Relaxed structures: CdI2 on Bi2Te3

In the stack, the two sheets are strained by up to about 3% to share a cell.

The stack (Bi14Cd7I14Te21), relaxed in r2SCAN+rVV10:
56
Lattice="11.4078 0 0 -5.7039 9.8794 0 0 0 28.7593" pbc="T T F"
Te 0 0 6.964
Te 7.334 1.412 6.964
Te 3.259 2.822 6.964
Te -0.816 4.234 6.963
Te 6.519 5.645 6.964
Te 2.445 7.056 6.963
Te -1.629 8.469 6.963
Bi 4.889 0.938 8.704
Bi 0.816 2.355 8.706
Bi 8.151 3.766 8.704
Bi 4.071 5.176 8.705
Bi 0 6.585 8.708
Bi -4.073 7.996 8.706
Bi 3.258 9.408 8.706
Te 2.444 0.471 10.778
Te 9.776 1.882 10.778
Te 5.703 3.292 10.784
Te 1.628 4.703 10.771
Te -2.444 6.119 10.775
Te 4.891 7.526 10.777
Te 0.818 8.939 10.776
Bi -0.002 0.002 12.837
Bi 7.332 1.413 12.849
Bi 3.262 2.823 12.849
Bi 6.519 5.64 12.845
Bi -1.625 8.47 12.846
Bi -0.818 4.234 12.852
Bi 2.444 7.055 12.851
Te 4.884 0.95 14.599
Te 0.798 2.357 14.584
Te 8.152 3.762 14.604
Te 4.081 5.171 14.599
Te 0.003 6.588 14.604
Te -4.062 8.006 14.565
Te 3.255 9.391 14.584
I 9.279 0.66 18.345
I 1.96 2.046 18.345
I 6.01 3.462 18.317
I -1.318 4.87 18.32
I 2.745 6.296 18.326
I -0.505 9.098 18.326
I 6.814 7.689 18.368
Cd 0.306 0.172 20.041
Cd 4.385 1.583 20.032
Cd 8.458 2.997 20.032
Cd 1.123 4.405 20.033
Cd 5.199 5.808 20.035
Cd -2.127 7.227 20.036
Cd 1.937 8.635 20.033
I 6.827 1.11 21.727
I -0.502 2.525 21.731
I 3.569 3.938 21.729
I 7.646 5.342 21.73
I 0.309 6.755 21.732
I 4.38 8.168 21.733
I -2.948 9.577 21.732
